Relaxed crystal structures

Ga2Ge2SeS (R3m), relaxed in r2SCAN+D4:
{"group": "R3m", "cell": {"a": 3.817, "c": 33.057}, "sites": [["Ga", "3a", 0, 0, 0.2464], ["Ga", "3a", 0, 0, 0.753], ["Ge", "3a", 0, 0, 0.3196], ["Ge", "3a", 0, 0, 0.6798], ["Se", "3a", 0, 0, 0.12], ["S", "3a", 0, 0, 0.8845]]}

Ga2Ge2TeSe (R3m), relaxed in r2SCAN+D4:
{"group": "R3m", "cell": {"a": 3.964, "c": 34.386}, "sites": [["Ga", "3a", 0, 0, 0.2506], ["Ga", "3a", 0, 0, 0.7489], ["Ge", "3a", 0, 0, 0.3211], ["Ge", "3a", 0, 0, 0.6784], ["Se", "3a", 0, 0, 0.1129], ["Te", "3a", 0, 0, 0.8797]]}

Ga4Ge3SiSe4 (R-3m), relaxed in r2SCAN+D4:
{"group": "R-3m", "cell": {"a": 7.696, "c": 33.555}, "sites": [["Ga", "6c", 0, 0, 0.2496], ["Ga", "18h", 0.4994, 0.5006, 0.2486], ["Si", "6c", 0, 0, 0.3209], ["Ge", "18h", 0.4981, 0.5019, 0.3207], ["Se", "6c", 0, 0, 0.1171], ["Se", "18h", 0.5008, 0.4992, 0.1175]]}

Ga4Ge3SiSe4 (P-3m1), relaxed in r2SCAN+D4:
{"group": "P-3m1", "cell": {"a": 7.666, "c": 11.254}, "sites": [["Si", "2d", "2/3", "1/3", 0.0372], ["Ge", "6i", 0.1685, 0.8315, 0.0384], ["Ga", "2d", "2/3", "1/3", 0.2502], ["Ga", "6i", 0.1672, 0.8328, 0.2541], ["Se", "2d", "1/3", "2/3", 0.3543], ["Se", "6i", 0.8328, 0.1672, 0.3516]]}

Ga2Ge2SeS (P3m1), relaxed in r2SCAN+D4:
{"group": "P3m1", "cell": {"a": 3.802, "c": 11.087}, "sites": [["Ge", "1b", "1/3", "2/3", 0.0405], ["Ge", "1c", "2/3", "1/3", 0.9593], ["Ga", "1b", "1/3", "2/3", 0.2591], ["Ga", "1c", "2/3", "1/3", 0.7403], ["Se", "1c", "2/3", "1/3", 0.3607], ["S", "1b", "1/3", "2/3", 0.6537]]}
